Relaxed point defects in LaGaO3 (Pnma)

Each is one defect in a periodic cell, named by the atoms that it adds and removes. Nearby atoms may have rearranged, and its site needn't be the most stable one. Unless it was free, the lattice is the bulk crystal's, which may come from another functional.

One interstitial S atom (Ga16La16O48S), relaxed in r2SCAN:
81
Lattice="-11.0029 0 0 -5.5014 7.7815 5.5228 -5.5014 7.7815 -5.5228" pbc="T T T"
Ga -10.973 7.804 -5.503
O -14.921 7.988 -4.349
O -9.468 8.052 -4.273
O -12.241 8.072 -4.009
O -6.742 8.073 -3.992
O -8.217 5.832 -3.154
La -16.144 9.727 -3.173
O -13.629 5.838 -3.116
La -10.941 9.727 -2.794
Ga -13.732 3.902 -2.745
La -5.63 5.79 -2.728
La -11.091 5.864 -2.679
Ga -13.734 7.749 -2.738
Ga -8.225 7.795 -2.719
Ga -19.227 11.658 -2.719
O -13.753 9.726 -2.397
O -8.616 9.726 -2.4
O -9.779 4.166 -1.528
O -4.25 4.159 -1.505
O -15.237 7.338 -1.525
O -9.724 11.993 -1.45
O -15.236 12.115 -1.526
O -9.725 7.461 -1.449
O -17.57 9.726 -1.441
O -12.514 4.141 -1.221
O -7.006 4.122 -1.238
O -7.003 7.245 -1.219
O -12.487 7.55 -1.227
O -12.485 11.906 -1.23
O -18.007 12.208 -1.218
O -5.516 1.946 -0.36
S -16.351 9.728 -0.388
O -11 1.946 -0.32
O -10.955 9.728 -0.319
La -8.055 1.945 -0.034
Ga -11.015 3.912 -0.021
Ga -5.471 3.868 0.02
La -13.839 5.803 -0.014
La -8.378 5.774 0.005
Ga -5.526 7.542 0.047
Ga -10.991 7.751 0.023
La -8.374 9.729 0.041
Ga -10.991 11.703 0.022
Ga -16.529 11.913 0.047
La -19.382 13.68 0.004
La -13.84 13.65 -0.015
La -2.662 1.946 0.066
La -13.493 9.726 0.052
O -11.01 5.825 0.373
O -11.011 13.629 0.372
O -5.405 5.741 0.467
O -16.409 13.712 0.467
O -9.42 3.685 1.175
O -14.959 8.053 1.238
O -14.962 11.4 1.241
O -3.968 3.619 1.252
O -9.509 8.004 1.292
O -9.51 11.45 1.293
O -12.244 3.599 1.532
O -6.741 3.601 1.513
O -12.216 8.083 1.533
O -12.218 11.372 1.532
O -6.727 8.007 1.556
O -17.732 11.446 1.556
O -13.718 5.842 2.37
O -8.13 5.836 2.407
Ga -13.763 7.775 2.749
La -16.411 9.726 2.733
Ga -13.763 11.679 2.749
Ga -8.232 3.924 2.785
La -5.59 5.81 2.843
La -11.133 5.881 2.795
Ga -8.23 7.771 2.778
La -10.87 9.727 2.772
O -13.806 9.726 3.125
O -8.292 9.727 3.125
O -15.282 7.507 3.993
O -9.753 7.515 4.016
O -7.015 7.534 4.304
O -12.509 7.552 4.286
Ga -5.513 7.761 5.502

One interstitial S atom (Ga16La16O48S, charge +2), loosely relaxed in r2SCAN:
81
Lattice="-11.0029 0 0 -5.5014 7.7815 5.5228 -5.5014 7.7815 -5.5228" pbc="T T T"
O -9.555 8.122 -4.255
O -6.874 8.109 -4.172
O -15.191 7.93 -4.048
O -12.272 7.976 -4.013
O -13.719 5.819 -3.115
O -8.222 5.879 -3.14
Ga -13.738 3.887 -2.75
Ga -8.252 3.91 -2.763
La -5.525 5.885 -2.762
Ga -8.254 7.827 -2.844
La -16.499 9.672 -2.752
La -10.936 9.68 -2.768
La -11.071 5.855 -2.738
Ga -13.743 7.763 -2.685
Ga -13.789 11.683 -2.612
O -8.267 9.761 -2.414
O -13.742 9.725 -2.33
O -9.773 4.184 -1.536
O -4.209 4.18 -1.501
O -9.743 7.655 -1.53
O -6.805 7.658 -1.471
O -15.242 11.988 -1.463
O -15.127 7.476 -1.354
O -9.702 11.948 -1.45
O -12.488 4.166 -1.268
O -6.924 4.297 -1.284
O -12.437 7.454 -1.277
O -17.964 11.931 -1.276
O -12.429 11.992 -1.337
O -10.993 1.931 -0.388
O -5.565 1.944 -0.414
O -16.477 9.749 -0.358
O -11.094 9.747 -0.375
La -8.256 1.286 -0.052
Ga -5.411 3.89 -0.063
La -2.679 1.976 0.015
Ga -11.03 3.9 -0.033
La -13.805 5.829 -0.035
La -8.271 6.447 -0.035
Ga -16.444 7.811 0.015
Ga -11.044 7.808 0.008
La -8.163 9.856 0.001
Ga -16.469 11.685 0.019
Ga -11.023 11.672 0.003
La -19.313 13.468 0.009
La -13.813 13.642 -0.009
Ga -11.064 15.531 -0.009
La -13.687 9.715 0.08
S -8.204 3.853 0.167
O -10.907 5.837 0.383
O -5.469 5.835 0.401
O -16.428 13.618 0.392
O -11.029 13.606 0.37
O -9.499 3.487 1.341
O -6.991 3.579 1.292
O -4.125 3.581 1.331
O -9.562 8.137 1.28
O -14.999 11.392 1.281
O -9.518 11.413 1.272
O -15.097 8.077 1.389
O -6.864 8.089 1.356
O -12.258 3.612 1.472
O -12.303 8.045 1.468
O -17.778 11.411 1.472
O -12.274 11.406 1.502
O -13.738 5.817 2.36
O -8.233 5.825 2.351
Ga -2.754 3.895 2.747
Ga -13.743 7.742 2.727
La -10.941 9.738 2.721
La -16.424 9.761 2.733
La -11.062 5.837 2.78
La -5.535 5.856 2.795
Ga -8.252 7.798 2.775
O -13.758 9.711 3.129
O -8.269 9.732 3.142
O -9.691 7.49 4.045
O -6.912 7.486 4.144
O -12.435 7.416 4.22
O -15.14 7.451 4.155
Ga -10.95 7.764 5.508

One interstitial S atom (Ga16La16O48S, charge +4), loosely relaxed in r2SCAN:
81
Lattice="-11.0029 0 0 -5.5014 7.7815 5.5228 -5.5014 7.7815 -5.5228" pbc="T T T"
Ga -16.451 7.78 -5.474
O -9.457 8.033 -4.312
O -15.01 8.009 -4.212
O -12.247 8.085 -4.052
O -6.682 7.984 -3.959
O -13.668 5.839 -3.128
O -8.215 5.835 -3.058
La -11.205 5.832 -2.793
La -5.572 5.918 -2.83
Ga -13.758 7.806 -2.778
Ga -8.231 7.771 -2.754
La -16.39 9.77 -2.793
Ga -8.242 11.636 -2.759
La -10.851 9.652 -2.741
O -13.774 9.815 -2.493
O -8.187 9.679 -2.371
O -4.178 4.305 -1.602
O -9.899 7.661 -1.601
O -9.806 11.82 -1.567
O -9.759 4.213 -1.535
O -15.338 11.978 -1.532
O -15.278 7.513 -1.449
O -12.494 4.065 -1.26
O -12.572 7.585 -1.299
O -7.023 7.371 -1.16
O -18.058 11.962 -1.243
O -12.563 11.985 -1.217
O -6.692 4.214 -0.898
O -5.667 1.796 -0.54
O -16.563 9.771 -0.422
O -10.929 1.945 -0.291
Ga -4.894 3.368 -0.26
O -11.183 9.768 -0.312
La -8.897 6.119 -0.086
La -8.237 1.847 -0.003
Ga -11.004 3.881 -0.007
La -13.759 5.867 -0.046
Ga -16.553 7.91 0
Ga -11.179 7.878 -0.032
La -13.752 9.739 -0.045
La -8.148 9.779 0.025
Ga -16.55 11.684 -0.015
Ga -11.034 11.667 0.019
La -19.305 13.591 0.01
La -13.925 13.635 -0.015
Ga -16.498 15.512 -0.031
La -2.399 1.784 0.051
O -11.218 5.881 0.299
O -10.895 13.614 0.258
O -16.523 13.604 0.374
S -6.67 4.939 0.465
O -5.337 5.655 0.535
O -3.868 3.355 1.213
O -9.381 3.761 1.163
O -9.615 8.038 1.213
O -15.026 11.406 1.184
O -9.506 11.384 1.222
O -15.096 8.081 1.286
O -12.182 3.629 1.544
O -6.549 3.781 1.45
O -12.39 8.055 1.451
O -6.794 8.129 1.504
O -17.763 11.367 1.504
O -12.224 11.515 1.64
O -13.836 5.797 2.365
O -8.109 5.864 2.402
La -10.961 9.654 2.559
Ga -13.795 7.782 2.743
La -16.422 9.739 2.744
Ga -8.238 11.623 2.737
Ga -13.867 11.692 2.657
Ga -8.357 3.987 2.83
La -11.216 5.84 2.816
Ga -8.267 7.775 2.768
La -5.54 5.916 3.105
O -8.408 9.696 3.171
O -13.774 9.806 3.151
O -9.744 7.389 4.001
O -15.188 7.612 4.09
O -12.518 7.438 4.208
O -6.968 7.562 4.319

One interstitial S atom (Ga16La16O48S, charge -1, atomic moments summing to 0.8 μB), loosely relaxed in r2SCAN:
81
Lattice="-11.0029 0 0 -5.5014 7.7815 5.5228 -5.5014 7.7815 -5.5228" pbc="T T T"
O -14.93 7.994 -4.33
O -9.474 8.007 -4.292
O -12.258 8.089 -4.021
O -6.755 8.096 -4.003
O -13.597 5.841 -3.116
O -8.177 5.858 -3.144
La -16.173 9.726 -3.064
Ga -8.253 3.924 -2.767
La -10.984 9.729 -2.774
Ga -13.725 3.904 -2.742
La -11.073 5.843 -2.708
La -5.629 5.788 -2.734
Ga -13.731 7.756 -2.728
Ga -8.222 7.813 -2.712
Ga -19.225 11.641 -2.713
Ga -13.732 11.699 -2.728
O -8.705 9.726 -2.469
O -13.742 9.726 -2.363
O -9.764 4.17 -1.51
O -4.254 4.161 -1.514
O -15.23 7.31 -1.536
O -9.726 7.44 -1.456
O -17.707 9.725 -1.504
O -9.725 12.015 -1.456
O -15.231 12.142 -1.538
O -12.506 4.136 -1.226
O -7.015 4.093 -1.24
O -7.015 7.22 -1.232
O -12.477 7.553 -1.223
O -12.477 11.901 -1.226
O -18.017 12.231 -1.233
O -5.509 1.946 -0.366
O -10.981 1.946 -0.338
S -16.174 9.727 -0.265
O -10.93 9.728 -0.309
Ga -5.481 0.026 0.016
La -8.097 1.945 -0.043
Ga -11.015 3.896 -0.009
Ga -5.481 3.865 0.016
La -13.857 5.808 -0.004
La -8.372 5.768 0.015
Ga -5.549 7.564 0.001
Ga -10.978 7.749 0.018
La -8.32 9.729 0.041
Ga -10.979 11.705 0.017
Ga -16.552 11.888 0.001
La -13.859 13.646 -0.006
La -19.373 13.687 0.013
La -2.671 1.946 0.089
La -13.489 9.726 0.125
O -5.471 5.744 0.438
O -11.017 5.816 0.376
O -11.018 13.637 0.374
O -16.476 13.709 0.435
O -9.429 3.678 1.194
O -3.974 3.664 1.233
O -14.937 7.887 1.252
O -9.494 7.978 1.287
O -9.496 11.477 1.289
O -14.939 11.567 1.254
O -12.257 3.576 1.52
O -6.759 3.584 1.501
O -12.193 8.079 1.549
O -12.195 11.376 1.548
O -6.731 8.028 1.552
O -17.735 11.425 1.551
O -13.678 5.816 2.381
O -8.097 5.834 2.408
La -16.39 9.727 2.702
La -5.572 5.831 2.816
La -11.132 5.886 2.789
Ga -13.754 7.75 2.756
Ga -8.223 7.769 2.78
La -10.843 9.727 2.771
O -13.845 9.727 3.071
O -8.31 9.727 3.132
O -15.268 7.504 4.012
O -9.757 7.513 4.008
O -7.008 7.539 4.3
O -12.519 7.582 4.285
Ga -5.514 7.777 5.514

One interstitial S atom (Ga16La16O48S, charge +1, atomic moments summing to 0.8 μB), relaxed in r2SCAN:
81
Lattice="-11.0029 0 0 -5.5014 7.7815 5.5228 -5.5014 7.7815 -5.5228" pbc="T T T"
O -9.574 8.128 -4.243
O -6.885 8.076 -4.179
O -15.191 7.935 -4.055
O -12.286 7.921 -4.023
O -13.752 5.808 -3.106
O -8.285 5.876 -3.145
La -11.097 5.87 -2.751
La -5.546 5.869 -2.753
Ga -8.254 7.823 -2.839
La -16.461 9.68 -2.761
La -10.899 9.704 -2.779
Ga -2.764 3.887 -2.742
Ga -13.744 7.751 -2.687
Ga -13.707 11.667 -2.67
O -13.713 9.702 -2.363
O -8.249 9.763 -2.427
O -9.958 4.06 -1.747
O -15.288 11.931 -1.571
O -4.315 4.127 -1.534
O -9.706 7.647 -1.5
O -6.8 7.655 -1.478
O -9.759 11.913 -1.508
O -15.119 7.495 -1.355
O -6.997 4.368 -1.297
O -12.425 7.436 -1.282
O -12.582 4.168 -1.205
O -18.018 11.934 -1.234
O -12.563 11.972 -1.148
O -11.035 1.93 -0.386
O -11.097 9.739 -0.365
O -16.514 9.751 -0.352
O -5.667 1.961 -0.344
Ga -11.05 3.897 -0.059
La -8.244 1.312 -0.03
La -2.656 1.975 0.004
Ga -5.506 3.895 0.028
La -13.869 5.811 -0.017
La -8.227 6.447 0.001
Ga -16.434 7.827 0.007
Ga -11.026 7.795 0.003
La -13.65 9.715 0.043
La -8.156 9.852 -0.006
Ga -16.461 11.683 -0.013
Ga -11.034 11.668 0.018
La -19.343 13.487 0
La -13.844 13.643 -0.018
Ga -11.063 15.527 -0.01
S -8.321 3.878 0.069
O -10.83 5.813 0.338
O -5.459 5.868 0.383
O -16.4 13.611 0.365
O -10.974 13.603 0.358
O -3.942 3.623 1.193
O -14.928 11.391 1.17
O -9.477 11.411 1.225
O -9.497 3.442 1.311
O -9.558 8.137 1.292
O -15.083 8.085 1.378
O -6.862 8.081 1.353
O -12.182 3.648 1.527
O -12.288 8.016 1.464
O -17.74 11.439 1.504
O -12.207 11.422 1.578
O -6.558 3.729 1.748
O -13.748 5.826 2.383
O -8.264 5.846 2.396
Ga -13.739 3.899 2.73
Ga -13.736 7.748 2.728
La -16.417 9.745 2.717
Ga -13.772 11.687 2.728
La -11.044 5.826 2.754
La -5.575 5.823 2.8
Ga -8.256 7.811 2.783
La -10.946 9.74 2.763
O -13.73 9.714 3.12
O -8.25 9.738 3.128
O -9.7 7.549 4.058
O -6.907 7.479 4.138
O -12.432 7.417 4.22
O -15.132 7.484 4.161
Ga -10.966 7.767 5.513

One interstitial S atom (Ga16La16O48S, charge +3, atomic moments summing to 0.8 μB), loosely relaxed in r2SCAN:
81
Lattice="-11.0029 0 0 -5.5014 7.7815 5.5228 -5.5014 7.7815 -5.5228" pbc="T T T"
O -9.539 8.09 -4.255
O -6.853 8.084 -4.162
O -15.149 7.952 -4.099
O -12.275 7.997 -4.028
O -13.717 5.824 -3.114
O -8.204 5.862 -3.089
Ga -13.741 3.888 -2.754
La -5.519 5.899 -2.784
Ga -8.246 7.827 -2.842
La -10.918 9.671 -2.75
La -11.071 5.848 -2.73
Ga -13.739 7.777 -2.71
La -16.491 9.66 -2.735
Ga -13.788 11.679 -2.592
O -8.261 9.762 -2.423
O -13.751 9.738 -2.325
O -4.236 4.19 -1.52
O -9.763 7.675 -1.543
O -6.805 7.676 -1.469
O -9.704 11.938 -1.45
O -15.263 11.986 -1.485
O -9.649 4.147 -1.404
O -15.138 7.483 -1.382
O -12.462 4.188 -1.293
O -12.441 7.463 -1.292
O -17.978 11.936 -1.264
O -12.43 11.998 -1.328
O -7.016 4.112 -1.181
O -11.011 1.933 -0.404
O -5.529 1.929 -0.408
O -11.113 9.751 -0.362
O -16.467 9.751 -0.341
La -8.243 1.36 -0.095
Ga -5.38 3.865 -0.052
La -13.813 5.845 -0.05
La -2.667 1.955 0.028
Ga -11.053 3.896 -0.026
La -8.29 6.542 -0.013
Ga -16.447 7.803 0.003
Ga -11.064 7.814 0.009
La -8.159 9.894 -0.006
Ga -16.478 11.693 0.015
Ga -11.023 11.676 0.007
La -19.322 13.498 0.014
La -13.809 13.65 0
Ga -16.453 15.542 -0.011
La -13.699 9.708 0.088
S -8.192 3.989 0.188
O -10.904 5.839 0.373
O -5.521 5.812 0.372
O -16.431 13.618 0.408
O -11.01 13.611 0.366
O -7.025 3.53 1.243
O -9.45 3.467 1.252
O -4.119 3.577 1.337
O -9.567 8.145 1.287
O -15.025 11.409 1.304
O -9.518 11.416 1.271
O -15.102 8.035 1.366
O -6.866 8.092 1.363
O -12.234 3.609 1.487
O -12.312 8.036 1.465
O -17.782 11.41 1.473
O -12.261 11.425 1.535
O -8.221 5.805 2.345
O -13.74 5.81 2.353
Ga -13.753 3.898 2.75
Ga -13.751 7.73 2.72
La -16.452 9.724 2.715
La -10.92 9.725 2.713
Ga -13.762 11.673 2.731
La -11.082 5.848 2.779
La -5.533 5.859 2.795
Ga -8.254 7.794 2.793
O -13.78 9.695 3.092
O -8.265 9.733 3.156
O -9.691 7.47 4.048
O -15.139 7.469 4.142
O -12.447 7.435 4.227
O -6.913 7.479 4.15
Ga -5.546 7.761 5.506

One interstitial P atom (Ga16La16O48P, charge -3), relaxed in r2SCAN:
81
Lattice="-11.0029 0 0 -5.5014 7.7815 5.5228 -5.5014 7.7815 -5.5228" pbc="T T T"
O -12.479 8.135 -4.305
O -9.676 8.031 -4.163
O -6.919 8.022 -4.176
O -15.214 8.064 -4.146
O -13.67 5.875 -3.244
O -8.358 5.856 -3.106
La -11.003 5.806 -2.752
La -5.477 5.874 -2.805
Ga -13.776 7.812 -2.809
Ga -8.29 7.796 -2.789
La -11.041 9.611 -2.784
La -16.608 9.752 -2.789
Ga -13.852 11.677 -2.654
O -10.247 11.687 -2.501
O -8.284 9.734 -2.448
O -13.87 9.709 -2.286
O -6.721 4.169 -1.684
O -17.76 11.955 -1.561
O -12.317 4.155 -1.474
O -4.047 4.485 -1.507
O -12.32 7.507 -1.523
O -15.1 7.503 -1.41
O -9.646 7.536 -1.386
O -6.894 7.552 -1.44
O -9.542 4.147 -1.272
O -12.488 12.087 -1.278
O -15.118 11.991 -1.25
O -5.228 1.929 -0.588
O -9.098 11.794 -0.511
O -11.031 1.927 -0.428
O -16.534 9.745 -0.371
O -11.083 9.753 -0.371
Ga -5.298 3.902 -0.207
La -8.499 1.834 -0.114
La -13.747 5.848 -0.061
La -8.209 5.866 -0.088
Ga -16.516 7.809 -0.058
La -19.166 13.712 -0.086
La -2.7 1.892 -0.039
Ga -11.024 3.897 0.011
Ga -11.05 7.794 -0.04
La -8.343 9.729 0.004
La -13.854 9.78 0.04
Ga -16.593 11.702 -0.019
Ga -10.972 11.695 -0.042
La -13.757 13.625 -0.005
O -11.038 5.849 0.324
O -5.472 5.938 0.256
O -11.018 13.628 0.332
O -16.619 13.647 0.375
O -3.688 3.737 0.814
P -6.977 3.634 1.161
O -12.514 8.031 1.237
O -12.606 11.434 1.213
O -6.944 8.035 1.347
O -17.992 11.347 1.314
O -12.341 3.556 1.38
O -15.216 8.119 1.378
O -9.737 8.125 1.373
O -9.819 3.595 1.537
O -15.328 11.451 1.496
O -9.98 11.383 1.706
O -8.431 5.906 2.347
O -13.782 5.839 2.386
Ga -2.876 3.889 2.661
La -11.005 5.794 2.738
La -5.671 5.869 2.671
Ga -13.827 7.755 2.69
Ga -8.356 7.799 2.735
La -16.634 9.723 2.672
La -11.199 9.718 2.658
Ga -13.785 11.69 2.732
Ga -8.324 11.702 2.685
O -13.817 9.726 3.026
O -8.223 9.735 3.092
O -12.365 7.589 4.01
O -9.652 7.394 4.144
O -15.156 7.518 4.114
O -6.941 7.524 4.125
Ga -5.549 7.742 5.478
Ga -11.012 7.836 5.452

One interstitial P atom (Ga16La16O48P, charge -1), relaxed in r2SCAN:
81
Lattice="-11.0029 0 0 -5.5014 7.7815 5.5228 -5.5014 7.7815 -5.5228" pbc="T T T"
Ga -10.973 7.792 -5.508
O -14.91 7.983 -4.369
O -9.462 8.021 -4.298
O -12.23 8.052 -4.011
O -6.735 8.067 -3.982
La -16.115 9.727 -3.176
O -13.631 5.839 -3.124
O -8.216 5.833 -3.145
Ga -8.248 3.897 -2.759
La -10.971 9.727 -2.784
Ga -13.737 3.904 -2.726
La -5.645 5.811 -2.715
La -11.102 5.852 -2.693
Ga -13.735 7.74 -2.742
Ga -8.23 7.798 -2.722
Ga -19.233 11.655 -2.722
O -8.671 9.726 -2.451
O -13.711 9.727 -2.43
O -15.221 12.145 -1.552
O -9.792 4.169 -1.53
O -4.276 4.158 -1.529
O -15.221 7.308 -1.549
O -9.74 7.466 -1.463
O -17.579 9.725 -1.537
O -9.739 11.988 -1.464
O -7.018 4.129 -1.224
O -12.549 4.158 -1.173
O -7.042 7.25 -1.208
O -12.486 7.551 -1.224
O -12.485 11.904 -1.227
O -18.046 12.202 -1.207
O -5.519 1.946 -0.357
P -16.385 9.728 -0.436
O -11.014 1.946 -0.332
O -10.958 9.728 -0.327
La -8.046 1.946 -0.03
Ga -11.022 3.915 -0.021
Ga -5.471 3.88 0.015
La -13.856 5.826 -0.005
La -8.394 5.783 0.008
Ga -10.983 7.763 0.025
La -13.524 9.727 0.041
La -8.314 9.73 -0.011
Ga -10.983 11.692 0.025
La -13.857 13.627 -0.007
La -19.398 13.672 0.007
La -2.652 1.947 0.084
Ga -5.54 7.593 0.067
Ga -16.544 11.86 0.068
O -10.999 5.833 0.384
O -5.41 5.771 0.442
O -11 13.621 0.383
O -16.413 13.682 0.44
O -9.408 3.689 1.155
O -3.962 3.651 1.228
O -14.916 8.039 1.26
O -9.469 8.023 1.267
O -14.919 11.412 1.263
O -9.471 11.432 1.27
O -12.236 3.605 1.542
O -6.73 3.621 1.511
O -12.191 8.082 1.548
O -12.192 11.372 1.547
O -6.694 7.947 1.661
O -17.698 11.506 1.663
O -13.717 5.841 2.379
O -8.131 5.836 2.4
La -16.399 9.726 2.707
Ga -8.233 3.934 2.78
La -5.602 5.822 2.83
La -11.148 5.861 2.809
Ga -13.749 7.775 2.764
Ga -8.235 7.77 2.796
La -10.845 9.726 2.758
O -13.792 9.726 3.147
O -8.287 9.726 3.155
O -15.296 7.504 3.992
O -9.778 7.515 3.994
O -12.52 7.544 4.301
O -7.049 7.517 4.352
Ga -5.521 7.758 5.502

One interstitial P atom (Ga16La16O48P, charge +1), loosely relaxed in r2SCAN:
81
Lattice="-11.0029 0 0 -5.5014 7.7815 5.5228 -5.5014 7.7815 -5.5228" pbc="T T T"
Ga -16.442 7.79 -5.44
O -9.489 8.077 -4.306
O -14.982 8.087 -4.23
O -12.247 8.12 -4.052
O -6.697 8.005 -3.948
O -13.634 5.844 -3.167
O -8.319 5.878 -3.131
La -11.185 5.849 -2.778
La -5.722 5.842 -2.756
Ga -13.765 7.798 -2.776
Ga -8.258 7.794 -2.755
La -16.353 9.741 -2.779
La -10.842 9.688 -2.774
Ga -19.23 11.652 -2.766
O -8.23 9.695 -2.351
O -13.784 9.784 -2.425
O -4.249 4.239 -1.736
O -9.957 4.144 -1.615
O -9.853 7.607 -1.582
O -9.803 11.889 -1.577
O -15.283 7.444 -1.472
O -15.333 11.94 -1.543
O -7.274 4.116 -1.32
O -12.544 7.555 -1.295
O -12.616 4.072 -1.194
O -7.012 7.405 -1.184
O -18.056 11.951 -1.224
O -12.603 12.012 -1.127
O -5.634 1.825 -0.533
O -16.572 9.735 -0.404
O -11.117 9.749 -0.369
O -10.983 1.927 -0.33
Ga -4.984 3.483 -0.258
La -8.703 5.891 -0.161
La -8.173 1.953 -0.06
La -2.452 1.8 0.013
Ga -11.05 3.872 -0.009
La -13.77 5.878 -0.028
Ga -11.081 7.825 -0.043
La -8.126 9.708 0.028
La -13.671 9.775 -0.012
Ga -16.542 11.661 -0.02
Ga -11.009 11.661 0.012
La -19.317 13.608 -0.019
La -13.977 13.633 -0.007
Ga -16.503 7.838 0.056
O -11.15 5.848 0.311
O -10.894 13.622 0.338
O -16.521 13.606 0.369
P -6.319 4.906 0.509
O -5.136 6.009 0.842
O -3.804 3.372 1.184
O -9.417 3.679 1.164
O -9.565 8.041 1.198
O -15.002 11.422 1.188
O -9.457 11.364 1.161
O -15.001 8.225 1.26
O -12.308 8.046 1.453
O -6.774 8.13 1.54
O -17.73 11.369 1.525
O -12.228 11.446 1.537
O -12.155 3.601 1.578
O -6.605 3.846 1.791
O -13.702 5.815 2.367
O -8.296 5.878 2.412
La -10.941 9.681 2.576
Ga -13.781 7.776 2.733
Ga -8.294 7.776 2.734
La -16.38 9.738 2.729
Ga -8.234 11.634 2.709
Ga -13.843 11.671 2.71
Ga -8.304 3.972 2.798
La -11.144 5.845 2.778
O -13.823 9.71 3.103
O -8.395 9.695 3.135
La -5.66 5.926 3.174
O -9.77 7.449 4.012
O -15.208 7.556 4.087
O -12.51 7.455 4.219
O -7.017 7.54 4.354
Ga -11.019 7.751 5.494

One interstitial P atom (Ga16La16O48P, charge +3), loosely relaxed in r2SCAN:
81
Lattice="-11.0029 0 0 -5.5014 7.7815 5.5228 -5.5014 7.7815 -5.5228" pbc="T T T"
O -14.892 8.063 -4.459
O -9.469 8.046 -4.328
O -12.167 8.075 -3.965
O -6.673 8.051 -4.017
O -8.187 5.844 -3.169
La -16.362 9.921 -3.228
O -13.759 5.888 -3.138
La -5.593 5.635 -2.907
Ga -13.724 7.835 -2.863
Ga -8.253 7.8 -2.87
La -10.825 9.707 -2.782
Ga -13.773 3.92 -2.74
Ga -8.239 3.923 -2.746
La -11.12 5.931 -2.74
Ga -19.237 11.657 -2.749
O -13.91 9.736 -2.45
O -8.219 9.708 -2.394
O -15.557 7.679 -1.913
O -9.732 4.245 -1.553
O -9.746 7.535 -1.537
O -15.263 11.983 -1.529
O -12.417 4.191 -1.395
O -4.183 4.297 -1.368
O -6.994 7.505 -1.351
O -9.669 11.79 -1.367
O -17.965 12.016 -1.311
O -6.942 4.29 -1.201
O -12.657 7.565 -1.204
O -12.532 11.838 -1.183
P -16.641 8.124 -0.91
O -16.715 9.666 -0.829
O -5.516 1.962 -0.375
O -11.045 2.023 -0.291
O -11.006 9.702 -0.31
Ga -10.992 3.986 -0.095
Ga -5.5 0.021 -0.004
La -2.68 1.946 -0.002
La -8.043 1.997 0.034
La -8.421 5.828 0.021
Ga -11.005 7.795 0.013
La -13.564 9.79 -0.022
La -8.287 9.823 0.045
Ga -16.529 11.769 -0.039
La -19.325 13.637 -0.024
La -13.921 13.624 -0.033
Ga -5.467 3.879 0.069
La -13.722 5.737 0.07
Ga -11.005 11.61 0.067
O -10.935 13.584 0.247
O -11.007 5.885 0.297
O -16.486 13.654 0.387
O -5.294 5.671 0.789
Ga -5.348 7.45 1.023
O -9.469 3.776 1.169
O -9.427 8.016 1.218
O -15.069 11.345 1.203
O -3.997 3.483 1.339
O -14.789 8.273 1.333
O -12.324 3.796 1.361
O -17.826 11.36 1.377
O -9.599 11.447 1.389
O -12.274 11.407 1.532
O -6.743 3.539 1.562
O -12.177 8.011 1.586
O -6.79 8.295 1.723
O -8.113 5.844 2.425
O -13.759 5.851 2.462
Ga -8.257 3.899 2.757
La -11.146 5.876 2.771
Ga -13.732 7.826 2.844
Ga -8.269 7.79 2.828
La -10.915 9.68 2.763
La -16.382 9.93 2.853
La -5.638 5.595 3.15
O -13.726 9.809 3.215
O -8.4 9.774 3.176
O -15.393 7.568 3.88
O -9.819 7.502 3.98
O -12.552 7.549 4.341
O -7.101 7.516 4.382
Ga -16.501 7.793 5.475

One interstitial P atom (Ga16La16O48P, charge +5), loosely relaxed in r2SCAN:
81
Lattice="-11.0029 0 0 -5.5014 7.7815 5.5228 -5.5014 7.7815 -5.5228" pbc="T T T"
Ga -5.515 7.795 -5.487
O -9.497 7.538 -4.369
O -14.888 7.876 -4.41
O -12.19 8.032 -3.955
O -6.744 8.005 -3.857
O -13.522 5.674 -3.237
La -5.589 5.639 -2.88
Ga -8.389 7.786 -2.867
La -11.146 9.898 -2.929
Ga -8.284 3.918 -2.769
La -11.093 5.944 -2.807
Ga -13.739 7.739 -2.82
La -16.408 9.727 -2.833
O -8.637 9.736 -2.784
Ga -2.875 3.876 -2.666
O -8.009 5.904 -2.613
O -13.855 9.716 -2.484
O -15.415 7.489 -1.88
O -6.709 3.675 -1.611
O -12.214 3.985 -1.555
O -12.245 11.86 -1.601
O -9.756 7.651 -1.483
O -17.664 11.389 -1.506
O -9.575 11.959 -1.3
O -9.455 3.962 -1.182
O -4.048 4.338 -1.248
O -12.616 7.522 -1.217
O -14.959 11.958 -1.2
O -6.972 8.429 -0.69
O -11.209 9.757 -0.326
La -8.922 9.883 -0.325
Ga -15.988 7.281 -0.213
Ga -16.45 11.822 -0.059
La -19.361 13.784 -0.11
O -10.885 1.957 -0.022
La -8.225 1.982 -0.011
O -5.203 1.965 -0.044
Ga -5.52 3.918 -0.045
O -6.016 5.834 0.028
La -8.407 5.878 0.008
Ga -11.065 7.74 -0.001
O -15.961 9.48 0.049
La -13.563 9.684 0.038
Ga -11.128 11.777 -0.042
La -13.71 13.654 -0.048
La -2.766 1.879 0.081
Ga -10.961 3.899 0.071
La -13.499 5.623 0.111
O -16.952 13.612 0.09
O -11.124 13.672 0.2
O -11.011 5.822 0.251
P -17.374 9.167 0.52
O -17.914 10.522 1.001
O -14.802 7.35 1.136
O -12.516 3.668 1.248
O -7.033 3.652 1.217
O -9.432 7.987 1.195
O -12.65 11.656 1.166
O -4.281 4.144 1.493
O -12.183 7.978 1.549
O -9.828 11.496 1.465
O -9.774 3.88 1.607
O -15.483 11.841 1.608
O -6.44 8.183 1.686
O -8.071 5.961 2.486
La -5.534 5.867 2.723
Ga -13.728 7.772 2.744
O -14.005 9.724 2.663
Ga -13.747 3.905 2.759
Ga -8.256 3.931 2.763
O -13.386 5.813 2.806
La -10.99 5.784 2.806
Ga -8.342 7.853 2.832
La -10.996 9.637 2.866
La -16.34 9.901 3.143
O -8.479 9.77 3.16
O -15.319 7.622 3.917
O -9.86 7.512 3.984
O -12.574 8.011 4.319
O -7.085 7.796 4.374
Ga -11.046 7.781 5.518
